Relaxed structures from a DFT study of these cases:
- bis(tert-butylimido)bis(dimethylamido)molybdenum adsorbed on a full inhibitor layer of butylphosphonic acid (bound by BuPO3H2 + OH* → PC4H10O3* + H2O; 3.4 per nm²) on amorphous SiO2 with 4.1 OH per nm²
- the reaction [C4H9O3P]H* + Mo(NtBu)2(NMe2)2 → [C4H9O3P]Mo(NtBu)2(NMe2)* + HNMe2 (Mo(NtBu)2(NMe2)2 = bis(tert-butylimido)bis(dimethylamido)molybdenum) at a full inhibitor layer of butylphosphonic acid (bound by BuPO3H2 + OH* → PC4H10O3* + H2O; 3.4 per nm²) on amorphous SiO2 with 4.1 OH per nm²
- the reaction O-H* + Mo(NtBu)2(NMe2)2 → O-Mo(NtBu)2(NMe2)* + HNMe2 (Mo(NtBu)2(NMe2)2 = bis(tert-butylimido)bis(dimethylamido)molybdenum) at a full inhibitor layer of butylphosphonic acid (bound by BuPO3H2 + OH* → PC4H10O3* + H2O; 3.4 per nm²) on amorphous SiO2 with 4.1 OH per nm²
- bis(tert-butylimido)bis(dimethylamido)molybdenum adsorbed on a full inhibitor layer of butylphosphonic acid (bound by BuPO3H2 + OH* → PC4H10O3* + H2O; 3.4 per nm²), less one molecule per cell, on amorphous SiO2 with 4.1 OH per nm²
- the reaction [C4H9O3P]H* + Mo(NtBu)2(NMe2)2 → [C4H9O3P]Mo(NtBu)2(NMe2)* + HNMe2 (Mo(NtBu)2(NMe2)2 = bis(tert-butylimido)bis(dimethylamido)molybdenum) at a full inhibitor layer of butylphosphonic acid (bound by BuPO3H2 + OH* → PC4H10O3* + H2O; 3.4 per nm²), less one molecule per cell, on amorphous SiO2 with 4.1 OH per nm²
- the reaction O-H* + Mo(NtBu)2(NMe2)2 → O-Mo(NtBu)2(NMe2)* + HNMe2 (Mo(NtBu)2(NMe2)2 = bis(tert-butylimido)bis(dimethylamido)molybdenum) at a full inhibitor layer of butylphosphonic acid (bound by BuPO3H2 + OH* → PC4H10O3* + H2O; 3.4 per nm²), less one molecule per cell, on amorphous SiO2 with 4.1 OH per nm²

They can include metastable forms and reference structures, such as a clean host or a free molecule. Learned potentials proposed many of the starting structures, and made any amorphous part.

A slab (C30H80MoN3O70P5Si29), relaxed in r2SCAN+rVV10 with the first 34 atoms held:
218
Lattice="12.0481 0 0 -0.1842 12.0409 0 0 0 32.5" pbc="T T F"
H 6.495 8.504 6
H 1.397 2.37 6.221
H 5.891 4.253 6.189
H 11.44 11.547 6.236
O 0.269 11.591 6.618
O 0.771 2.226 6.933
O 8.161 3.645 7.092
H 10.633 4.226 7.212
Si 6.606 3.958 7.436
Si 6.571 8.685 7.449
Si 0.771 0.764 7.654
O 7.192 10.182 7.744
H 2.94 4.14 7.884
Si 9.444 3.98 8.027
O 5.941 2.668 8.148
O 7.549 7.546 8.092
O 5.076 8.57 8.086
O 2.237 0.405 8.21
O 6.488 5.182 8.481
O 9.145 0.083 8.704
O 11.695 0.874 8.784
O 9.067 5.368 8.81
O 3.884 10.753 8.875
O 9.703 2.679 8.951
Si 7.654 6.183 8.968
Si 7.948 10.878 9.001
Si 3.326 0.06 9.347
Si 10.2 1.178 9.301
Si 4.285 9.267 9.312
O 8.806 9.659 9.647
O 2.968 8.441 9.835
O 6.863 11.426 10.101
O 5.329 9.28 10.562
O 2.308 11.819 10.685
Si 2.986 4.295 9.331
O 2.996 5.892 9.457
O 4.474 1.161 9.661
Si 5.351 2.522 9.661
O 4.353 3.738 9.99
O 1.766 3.614 10.158
O 7.302 6.477 10.508
Si 2.851 7.022 10.57
O 6.517 2.659 10.795
O 10.306 1.082 10.908
Si 9.189 9.489 11.219
O 1.405 6.807 11.276
O 10.659 10.062 11.471
O 11.714 3.213 11.594
O 4.139 7.022 11.565
Si 1.277 3.309 11.679
O 9.015 7.975 11.746
Si 7.086 11.475 11.714
O 9.025 3.146 11.822
Si 4.985 8.379 11.906
Si 10.43 2.309 11.979
Si 7.574 2.443 12.005
Si 7.685 7.065 11.952
Si 2.009 0.315 12.125
O 7.878 0.869 12.073
O 8.164 10.361 12.103
O 2.008 1.947 12.212
O 0.307 11.889 12.3
O 6.418 7.932 12.528
O 1.638 4.585 12.646
Si 1.113 6.123 12.718
O 5.852 11.265 12.746
O 3.968 9.236 12.832
Si 11.428 10.665 12.756
O 8.061 5.859 12.948
O 11.608 6.181 13.236
O 0.308 9.415 13.205
O 2.724 11.61 13.256
O 10.698 1.761 13.46
O 6.981 2.817 13.489
H 5.612 4.353 13.479
O 5.31 5.256 13.681
O 1.845 7.157 13.752
Si 3.338 10.259 13.918
O 10.437 11.26 13.892
Si 1.079 8.506 14.291
Si 5.891 11.331 14.389
Si 8.463 5.561 14.481
H 4.245 7.427 14.526
Si 10.207 0.659 14.555
O 9.155 4.131 14.662
O 8.646 1.009 14.754
Si 7.306 1.897 14.836
Si 11.204 6.545 14.778
O 2.252 9.468 14.84
O 6.105 0.81 14.891
O 9.589 6.701 14.924
O 7.126 10.452 14.942
O 4.525 10.671 14.918
P 5.531 5.605 15.212
O -0.104 7.926 15.256
O 7.114 5.761 15.389
C 4.821 7.233 15.433
H 5.632 7.963 15.485
H 9.512 3.96 15.587
O 11.774 5.359 15.721
H 8.77 8.087 15.673
H 0.828 11.385 15.735
O 10.995 1.029 15.933
O 4.945 4.602 16.117
O 7.24 2.79 16.175
O 8.019 8.482 16.151
P 7.983 10.061 16.234
O 9.305 10.706 16.218
H 3.089 6.586 16.541
H 11.684 10.336 16.515
C 3.89 7.326 16.649
H 3.421 8.313 16.625
H 3.212 11.373 16.632
C 0.383 11.114 16.699
H 4.809 3.199 16.931
O 10.137 3.988 17.075
P 11.68 0.494 17.249
P 11.369 4.815 17.169
O 5.105 2.422 17.471
H 1.738 9.633 17.466
H 5.989 9.871 17.472
H 2.619 0.558 17.59
C 2.724 11.547 17.591
P 6.666 2.515 17.657
H 0.588 3.095 17.677
O 0.606 4.113 17.663
H 10.508 6.972 17.693
C 6.967 10.325 17.663
C 1.475 10.674 17.68
O 0.558 1.587 17.811
H 6.876 4.88 17.824
H 6.831 11.405 17.786
H 5.063 6.169 18.028
C 4.564 7.139 18.001
H 5.343 7.899 18.129
C 11.19 6.274 18.191
H 0.122 6.763 18.242
O 7.213 1.312 18.298
O 10.756 0.197 18.418
C 7.038 4.046 18.509
H 4.619 11.89 18.583
H 8.11 4.016 18.726
H 7.861 8.672 18.741
H 1.08 10.694 18.698
C 3.712 11.299 18.716
H 3.996 10.243 18.77
C 7.626 9.73 18.915
H 2.839 6.398 19.08
C 3.555 7.223 19.139
H 2.991 8.159 19.098
H 8.578 10.246 19.087
H 2.574 1.845 19.25
H 2.736 3.575 19.54
H 5.131 4.232 19.494
H 9.648 5.557 19.508
C 10.672 5.933 19.589
H 3.273 11.571 19.679
C 6.19 4.198 19.772
Mo 11.903 1.187 20
C 2.426 2.624 19.995
H 11.268 5.117 20.009
H 6.367 6.333 19.954
H 5.779 9.37 19.964
H 4.042 7.177 20.115
H 10.085 7.935 20.102
C 6.749 9.844 20.156
N 1.044 2.699 20.428
H 6.307 3.311 20.405
H 6.54 10.899 20.355
H 8.098 0.918 20.506
C 10.711 7.138 20.52
H 11.732 7.534 20.547
H 8.713 3.359 20.629
C 6.535 5.446 20.575
H 1.268 9.298 20.56
N 0.521 11.856 20.694
H 3.096 2.416 20.845
H 7.604 5.441 20.811
N 10.589 1.595 21.043
H 1.236 4.672 21.136
H 7.539 8.114 21.193
H 2.632 10.206 21.221
C 7.401 9.185 21.364
C 1.634 9.826 21.442
H 10.965 9.798 21.357
C 0.893 3.682 21.475
C 8.387 0.799 21.552
H 4.653 5.528 21.648
H 8.388 9.61 21.563
C 8.954 3.234 21.683
H 8.57 11.824 21.701
H 11.902 3.762 21.783
C 0.678 10.963 21.82
C 9.473 1.815 21.922
C 5.726 5.543 21.86
H 9.248 6.396 21.944
C 10.259 6.808 21.936
H 9.703 3.975 21.961
H 7.509 0.949 22.186
C 11.366 10.371 22.195
H 8.056 3.413 22.277
H 1.708 9.111 22.265
H 6.796 9.305 22.266
H 1.499 3.418 22.358
H 10.923 6.07 22.394
H 5.947 6.46 22.409
H 10.661 11.167 22.429
H 5.937 4.697 22.518
H 10.257 7.696 22.568
H 2.4 0.163 22.706
C 1.257 11.766 22.991
H 11.458 9.713 23.063
H 0.761 0.533 23.264
C 9.903 1.669 23.385
H 10.233 0.654 23.605
H 10.722 2.354 23.613
H 1.409 11.12 23.859
H 9.062 1.905 24.041

A slab (C28H78MoN4O68P4Si29), relaxed in r2SCAN+rVV10 with the first 34 atoms held:
212
Lattice="12.0481 0 0 -0.1842 12.0409 0 0 0 32.5" pbc="T T F"
H 6.495 8.504 6
H 1.397 2.37 6.221
H 5.891 4.253 6.189
H 11.44 11.547 6.236
O 0.269 11.591 6.618
O 0.771 2.226 6.933
O 8.161 3.645 7.092
H 10.633 4.226 7.212
Si 6.606 3.958 7.436
Si 6.571 8.685 7.449
Si 0.771 0.764 7.654
O 7.192 10.182 7.744
H 2.94 4.14 7.884
Si 9.444 3.98 8.027
O 5.941 2.668 8.148
O 7.549 7.546 8.092
O 5.076 8.57 8.086
O 2.237 0.405 8.21
O 6.488 5.182 8.481
O 9.145 0.083 8.704
O 11.695 0.874 8.784
O 9.067 5.368 8.81
O 3.884 10.753 8.875
O 9.703 2.679 8.951
Si 7.654 6.183 8.968
Si 7.948 10.878 9.001
Si 3.326 0.06 9.347
Si 10.2 1.178 9.301
Si 4.285 9.267 9.312
O 8.806 9.659 9.647
O 2.968 8.441 9.835
O 6.863 11.426 10.101
O 5.329 9.28 10.562
O 2.308 11.819 10.685
Si 3.004 4.307 9.338
O 2.991 5.899 9.503
O 4.47 1.165 9.661
Si 5.359 2.518 9.665
O 4.376 3.749 9.985
O 1.793 3.62 10.171
O 7.309 6.469 10.512
Si 2.848 7.038 10.61
O 6.529 2.626 10.798
O 10.349 1.1 10.901
Si 9.2 9.474 11.209
O 1.419 6.829 11.357
O 10.691 10.011 11.428
O 11.729 3.28 11.578
O 4.139 7.047 11.609
Si 1.296 3.333 11.689
O 9.028 7.965 11.74
Si 7.105 11.496 11.704
O 9.044 3.17 11.78
Si 10.456 2.357 11.93
Si 4.994 8.406 11.933
O 7.969 0.865 12.037
Si 7.607 2.438 11.996
Si 7.686 7.071 11.952
Si 2.015 0.314 12.129
O 8.175 10.357 12.104
O 1.984 1.947 12.213
O 0.313 11.873 12.315
O 6.446 7.976 12.505
O 1.672 4.593 12.679
Si 11.466 10.606 12.709
O 5.865 11.352 12.732
Si 1.149 6.135 12.808
O 4.01 9.273 12.876
O 8.009 5.887 12.986
O 0.395 9.396 13.154
O 2.75 11.63 13.252
O 10.751 1.776 13.401
O 11.681 6.169 13.405
O 7.083 2.765 13.497
O 1.925 7.167 13.828
O 10.376 11.174 13.793
Si 3.381 10.306 13.958
Si 1.148 8.547 14.312
H 7.886 10.191 14.252
Si 10.281 0.62 14.415
H 3.798 1.972 14.367
Si 5.958 11.319 14.389
Si 8.541 5.678 14.496
O 9.283 4.259 14.599
O 8.758 0.978 14.794
Si 7.402 1.875 14.833
H 2.873 3.396 14.846
H 4.16 6.464 14.813
O 5.049 6.841 14.845
Si 11.205 6.673 14.904
O 9.6 6.864 14.876
O 2.287 9.53 14.885
O 7.159 10.351 14.865
O 4.56 10.75 14.949
O 6.232 0.777 14.97
H 1.514 1.303 15.155
C 3.327 2.47 15.214
O -0.053 8.053 15.275
H 9.72 3.905 15.399
O 7.248 5.803 15.477
O 11.183 0.637 15.769
C 2.281 1.588 15.882
H 4.114 2.737 15.922
O 11.666 5.571 16.01
O 7.382 2.875 16.104
P 5.911 6.353 16.093
H 2.743 0.656 16.23
H 6.816 8.512 16.22
O 10.502 2.874 16.723
H 1.201 3.248 16.698
O 5.191 5.336 16.893
H 2.115 5.415 16.864
C 6.395 7.824 16.961
P 11.008 1.504 17.091
C 1.636 2.312 17.059
H 4.383 8.602 17.068
H 1.933 7.128 17.267
H 5.824 10.544 17.438
H 8.194 4.942 17.54
H 5.397 3.888 17.56
P -0.08 5.914 17.574
C 1.712 6.11 17.608
H 7.212 7.537 17.631
P 7.208 2.778 17.686
H 11.181 3.899 17.653
C 5.25 8.489 17.728
C 0.577 1.519 17.837
H 2.418 2.595 17.77
O 5.682 3 17.932
H 0.887 0.482 18.002
O 10.064 0.72 18.028
H 9.077 1.031 18.1
O 11.165 7.044 18.056
O 7.665 1.467 18.216
C 8.1 4.196 18.332
O 11.68 4.537 18.259
C 5.637 9.864 18.274
H 9.11 3.848 18.552
H 4.94 7.834 18.55
H 3.797 0.914 18.675
H 7.761 9.564 18.666
H 11.504 10.788 18.695
H 0.437 1.949 18.834
H 3.442 5.732 18.799
H 4.773 10.269 18.808
C 2.366 5.843 18.966
H 11.326 9.089 19.15
H 0.873 9.844 19.207
C 6.85 9.855 19.195
H 2.013 4.881 19.354
H 6.485 5.21 19.358
H 8.448 6.741 19.364
C 11.855 10.015 19.379
H 2.789 11.616 19.515
C 7.485 4.825 19.584
H 2.457 7.895 19.59
H 7.026 10.851 19.605
C 3.567 0.478 19.658
H 3.775 3.127 19.665
C 2.122 6.934 19.998
H 6.711 9.162 20.031
H 4.532 0.193 20.105
H 10.661 2.967 20.111
C 8.369 5.948 20.116
H 9.391 5.576 20.239
H 1.048 7.045 20.177
H 9.862 11.615 20.322
H 7.351 4.059 20.356
N 2.853 1.42 20.492
C 3.567 2.673 20.642
H 9.505 9.955 20.815
C 11.612 10.445 20.83
C 10.14 10.822 21.015
H 4.538 2.524 21.139
C 10.256 2.743 21.1
H -0.06 4.851 21.052
H 3.925 6.537 21.136
N 0.423 11.561 21.135
H 10.043 1.675 21.157
H 9.322 3.296 21.225
H 2.982 3.375 21.236
C 2.849 6.644 21.304
H 6.832 6.889 21.326
C 7.855 6.518 21.429
H 11.366 8.417 21.563
H 2.491 5.713 21.749
H 0.978 9.028 21.661
Mo 1.416 0.95 21.755
H 8.476 7.347 21.774
C -0.072 9.298 21.781
N 0.429 2.387 22.037
C 11.598 4.639 22.049
H 2.702 7.439 22.036
H 9.959 11.161 22.038
C 11.261 3.147 22.18
H 10.705 5.25 22.209
H 7.85 5.755 22.211
H 0.3 4.923 22.789
H 11.811 9.597 22.818
H 2.52 10.591 22.875
N 2.184 0.485 23.503
C 10.673 2.863 23.568
H 10.446 1.8 23.668
H 9.756 3.437 23.718
C 2.543 11.209 23.772
H 3.585 11.279 24.114
H 11.386 3.138 24.347
H 1.777 2.302 24.458
H 1.97 10.697 24.558
C 2.19 1.322 24.685
H 3.212 1.455 25.067
H 1.597 0.866 25.491

A slab (C28H78MoN4O68P4Si29), relaxed in r2SCAN+rVV10 with the first 34 atoms held:
212
Lattice="12.0481 0 0 -0.1842 12.0409 0 0 0 32.5" pbc="T T F"
H 6.495 8.504 6
H 1.397 2.37 6.221
H 5.891 4.253 6.189
H 11.44 11.547 6.236
O 0.269 11.591 6.618
O 0.771 2.226 6.933
O 8.161 3.645 7.092
H 10.633 4.226 7.212
Si 6.606 3.958 7.436
Si 6.571 8.685 7.449
Si 0.771 0.764 7.654
O 7.192 10.182 7.744
H 2.94 4.14 7.884
Si 9.444 3.98 8.027
O 5.941 2.668 8.148
O 7.549 7.546 8.092
O 5.076 8.57 8.086
O 2.237 0.405 8.21
O 6.488 5.182 8.481
O 9.145 0.083 8.704
O 11.695 0.874 8.784
O 9.067 5.368 8.81
O 3.884 10.753 8.875
O 9.703 2.679 8.951
Si 7.654 6.183 8.968
Si 7.948 10.878 9.001
Si 3.326 0.06 9.347
Si 10.2 1.178 9.301
Si 4.285 9.267 9.312
O 8.806 9.659 9.647
O 2.968 8.441 9.835
O 6.863 11.426 10.101
O 5.329 9.28 10.562
O 2.308 11.819 10.685
Si 3.008 4.307 9.338
O 2.999 5.9 9.499
O 4.471 1.165 9.66
Si 5.362 2.517 9.667
O 4.379 3.747 9.987
O 1.796 3.622 10.173
O 7.301 6.476 10.506
Si 2.851 7.036 10.607
O 6.532 2.621 10.801
O 10.352 1.099 10.901
Si 9.191 9.472 11.21
O 1.424 6.819 11.355
O 10.68 10.018 11.418
O 11.735 3.276 11.583
O 4.139 7.048 11.608
Si 1.301 3.334 11.691
O 9.021 7.963 11.742
Si 7.1 11.5 11.707
O 9.05 3.168 11.777
Si 10.46 2.354 11.933
Si 4.996 8.405 11.932
O 7.975 0.863 12.043
Si 7.613 2.438 11.999
Si 7.684 7.06 11.95
Si 2.015 0.316 12.128
O 8.158 10.347 12.105
O 1.992 1.948 12.215
O 0.31 11.879 12.311
O 6.437 7.951 12.517
O 1.681 4.589 12.683
Si 11.458 10.613 12.697
O 5.859 11.367 12.735
Si 1.16 6.132 12.809
O 4.021 9.273 12.885
O 8.018 5.856 12.956
O 0.387 9.399 13.133
O 2.75 11.635 13.249
O 10.75 1.771 13.405
O 11.689 6.158 13.398
O 7.099 2.774 13.502
O 1.916 7.178 13.827
O 10.363 11.173 13.778
Si 3.384 10.312 13.956
H 7.84 10.168 14.21
Si 1.137 8.556 14.295
Si 10.278 0.613 14.416
H 3.48 2.687 14.36
Si 5.952 11.342 14.395
Si 8.554 5.66 14.467
O 9.328 4.255 14.575
O 8.765 0.993 14.815
Si 7.409 1.891 14.846
O 9.588 6.876 14.82
Si 11.19 6.686 14.876
O 2.276 9.538 14.867
O 7.166 10.385 14.864
O 6.229 0.801 14.976
O 4.552 10.776 14.95
H 1.169 2.28 15.23
H 4.432 6.841 15.258
O -0.077 8.074 15.255
C 3.253 2.795 15.422
H 9.776 3.929 15.377
O 7.247 5.743 15.428
O 5.263 7.317 15.387
H 2.21 0.914 15.597
H 3.082 3.858 15.622
O 11.188 0.594 15.765
C 2.036 1.972 15.826
H 4.134 2.492 15.991
O 11.639 5.619 16.022
O 7.395 2.9 16.112
H 7.466 8.54 16.287
P 6.262 6.548 16.364
O 10.654 2.848 16.754
H 2.518 11.145 16.948
H 1.769 6.711 17.023
P 11.052 1.441 17.103
C 7.265 7.819 17.088
C 1.733 2.139 17.312
O 5.527 5.627 17.265
H 8.227 7.363 17.354
H 3.509 9.757 17.386
H 1.515 3.192 17.51
H 4.426 0.669 17.574
H 8.453 4.869 17.572
P 11.626 5.998 17.606
P 7.272 2.799 17.702
H 11.312 3.879 17.693
H 5.578 4.093 17.729
C 2.798 10.494 17.79
H 0.85 0.214 17.856
C 0.599 1.279 17.884
H 2.63 1.899 17.893
C 1.143 6.838 17.913
O 10.42 6.775 17.942
O 10.053 0.695 18.019
O 5.781 3.149 18.011
H 0.906 7.902 17.991
H 7.502 10.481 17.983
H 5.325 11.396 18.046
H 9.064 1.002 18.063
H 5.657 8.891 18.093
H 1.909 9.966 18.134
O 7.643 1.437 18.175
C 8.308 4.116 18.35
O 11.766 4.586 18.261
C 6.668 8.524 18.304
C 4.7 0.004 18.407
H 3.708 7.321 18.436
H 9.287 3.668 18.525
H 8.6 9.351 18.746
C 7.558 9.687 18.735
H 0.45 1.524 18.94
N 3.379 11.267 18.86
H 2.215 5.317 18.992
C 1.921 6.361 19.139
H 6.573 7.803 19.122
H 5.106 0.622 19.209
H 11.214 9.836 19.195
C 3.162 7.213 19.379
H 6.823 5.226 19.463
C 7.8 4.767 19.638
H 2.86 8.222 19.684
H 8.494 5.582 19.873
H 1.746 3.22 20.012
H 1.282 6.375 20.029
H 4.464 5.633 20.066
H 11.783 8.426 20.106
C 7.169 10.231 20.101
H 6.101 10.461 20.146
C 11.235 9.366 20.181
H 11.245 0.045 20.32
H 7.719 11.145 20.337
C 4.085 6.595 20.417
H 10.207 9.137 20.47
H 7.008 3.003 20.596
H 4.94 7.24 20.627
H 4.214 3.245 20.67
Mo 2.718 11.415 20.713
C 7.714 3.81 20.821
N 1.206 10.525 20.811
H 7.378 9.495 20.884
H 8.689 3.331 20.971
H 0.548 2.523 21.12
C 1.484 3.084 21.062
N 2.815 1.057 21.198
C 11.888 10.292 21.212
C 11.119 11.612 21.3
H 3.561 6.424 21.361
H 1.322 4.071 21.503
C 3.908 3.134 21.713
H 10.099 11.434 21.651
C 2.599 2.341 21.803
H 11.802 0.251 21.993
H 6.305 4.996 21.961
N 3.938 10.593 22.027
C 7.284 4.529 22.092
H 2.968 8.74 22.139
H 5.348 0.253 22.174
H 3.789 4.127 22.152
H 4.703 2.614 22.25
H 7.995 5.317 22.353
H 0.413 8.665 22.532
H 4.684 8.705 22.582
C 3.758 9.294 22.64
C -0.137 9.607 22.585
H 5.935 10.78 22.666
C 4.993 11.344 22.679
H 7.216 3.845 22.94
H 10.893 9.397 22.92
H 1.278 1.578 23.344
C 2.208 2.144 23.273
H 0.351 10.251 23.319
H 3.497 9.391 23.705
H 4.742 11.548 23.731
H 2.988 1.59 23.798
H 2.07 3.109 23.767

A slab (C16H48O68P4Si29), relaxed in r2SCAN+rVV10 with the first 34 atoms held:
165
Lattice="12.0481 0 0 -0.1842 12.0409 0 0 0 30" pbc="T T F"
H 6.495 8.504 6
H 1.397 2.37 6.221
H 5.891 4.253 6.189
H 11.44 11.547 6.236
O 0.269 11.591 6.618
O 0.771 2.226 6.933
O 8.161 3.645 7.092
H 10.633 4.226 7.212
Si 6.606 3.958 7.436
Si 6.571 8.685 7.449
Si 0.771 0.764 7.654
O 7.192 10.182 7.744
H 2.94 4.14 7.884
Si 9.444 3.98 8.027
O 5.941 2.668 8.148
O 7.549 7.546 8.092
O 5.076 8.57 8.086
O 2.237 0.405 8.21
O 6.488 5.182 8.481
O 9.145 0.083 8.704
O 11.695 0.874 8.784
O 9.067 5.368 8.81
O 3.884 10.753 8.875
O 9.703 2.679 8.951
Si 7.654 6.183 8.968
Si 7.948 10.878 9.001
Si 3.326 0.06 9.346
Si 10.2 1.178 9.301
Si 4.285 9.267 9.312
O 8.806 9.659 9.647
O 2.968 8.441 9.835
O 6.863 11.426 10.101
O 5.329 9.28 10.562
O 2.308 11.819 10.685
Si 3.006 4.307 9.339
O 2.997 5.9 9.504
O 4.471 1.164 9.66
Si 5.361 2.517 9.666
O 4.376 3.746 9.989
O 1.793 3.622 10.171
O 7.308 6.47 10.51
Si 2.85 7.038 10.612
O 6.533 2.623 10.797
O 10.355 1.102 10.901
Si 9.195 9.471 11.21
O 1.425 6.821 11.364
O 10.686 10.01 11.423
O 11.735 3.284 11.589
O 4.139 7.05 11.612
Si 1.302 3.335 11.691
O 9.024 7.962 11.741
Si 7.103 11.5 11.704
O 9.05 3.17 11.775
Si 10.461 2.357 11.933
Si 4.995 8.409 11.934
O 7.975 0.865 12.037
Si 7.613 2.439 11.994
Si 7.684 7.066 11.954
Si 2.015 0.314 12.128
O 8.165 10.352 12.104
O 1.986 1.946 12.21
O 0.314 11.867 12.316
O 6.444 7.972 12.507
O 1.695 4.588 12.682
Si 11.463 10.602 12.705
O 5.858 11.365 12.729
Si 1.173 6.131 12.821
O 4.016 9.279 12.882
O 8 5.877 12.983
O 0.387 9.388 13.151
O 2.754 11.639 13.252
O 10.752 1.768 13.403
O 11.713 6.145 13.433
O 7.091 2.771 13.494
O 1.94 7.181 13.829
O 10.367 11.168 13.783
Si 3.384 10.315 13.959
H 7.841 10.162 14.189
H 3.495 2.552 14.29
Si 1.151 8.551 14.31
Si 10.275 0.61 14.411
Si 5.954 11.336 14.387
Si 8.564 5.668 14.483
O 9.33 4.258 14.568
O 8.758 0.985 14.8
Si 7.405 1.886 14.836
O 9.609 6.876 14.829
O 7.165 10.371 14.844
Si 11.208 6.675 14.912
O 2.281 9.547 14.881
O 6.228 0.794 14.968
H 4.317 6.58 14.956
O 5.168 7.03 15.039
O 4.557 10.768 14.952
H 1.172 2.178 15.133
C 3.244 2.746 15.334
O -0.046 8.057 15.281
H 3.06 3.82 15.441
H 9.755 3.902 15.371
O 7.293 5.744 15.492
H 2.222 0.873 15.667
O 11.176 0.604 15.768
C 2.026 1.946 15.781
H 4.113 2.497 15.945
O 7.388 2.893 16.101
O 11.643 5.606 16.062
P 6.074 6.437 16.209
H 7.261 8.45 16.241
O 10.549 2.852 16.716
O 5.315 5.477 17.045
C 6.772 7.854 17.019
P 11.009 1.47 17.088
H 4.912 8.943 17.081
C 1.678 2.252 17.234
H 1.41 3.307 17.324
H 1.892 6.007 17.48
H 6.81 10.548 17.478
H 5.451 3.96 17.616
H 8.371 4.862 17.566
P 11.581 5.976 17.649
H 1.214 7.635 17.628
P 7.222 2.777 17.685
H 11.126 3.877 17.698
H 7.566 7.493 17.683
H 2.577 2.112 17.843
C 5.739 8.703 17.76
H 0.846 0.339 17.887
C 0.569 1.398 17.864
O 5.705 3.047 17.947
O 10.444 6.863 17.937
O 10.049 0.71 18.029
C 1.164 6.617 18.028
H 9.056 1.004 18.074
O 7.638 1.432 18.166
H 4.482 11.125 18.228
O 11.561 4.557 18.308
C 6.33 10.002 18.296
C 8.179 4.141 18.363
H 9.148 3.722 18.64
H 5.312 8.122 18.583
H 0.406 1.702 18.902
C 5.271 10.88 18.947
H 7.126 9.771 19.012
H 3.617 6.568 19.158
H 6.574 5.242 19.311
H 5.701 11.82 19.293
H 2.966 8.179 19.386
C 1.504 6.612 19.52
C 7.555 4.835 19.577
H 8.196 5.689 19.817
C 2.91 7.15 19.76
H 4.804 10.374 19.796
H 1.43 5.59 19.905
H 0.772 7.213 20.07
H 6.789 3.077 20.561
C 7.424 3.936 20.8
H 8.41 3.528 21.053
C 3.32 7.109 21.225
H 4.326 7.507 21.369
H 3.312 6.083 21.603
H 5.851 5.072 21.762
H 2.637 7.696 21.843
C 6.847 4.686 21.992
H 7.477 5.538 22.26
H 6.762 4.045 22.871
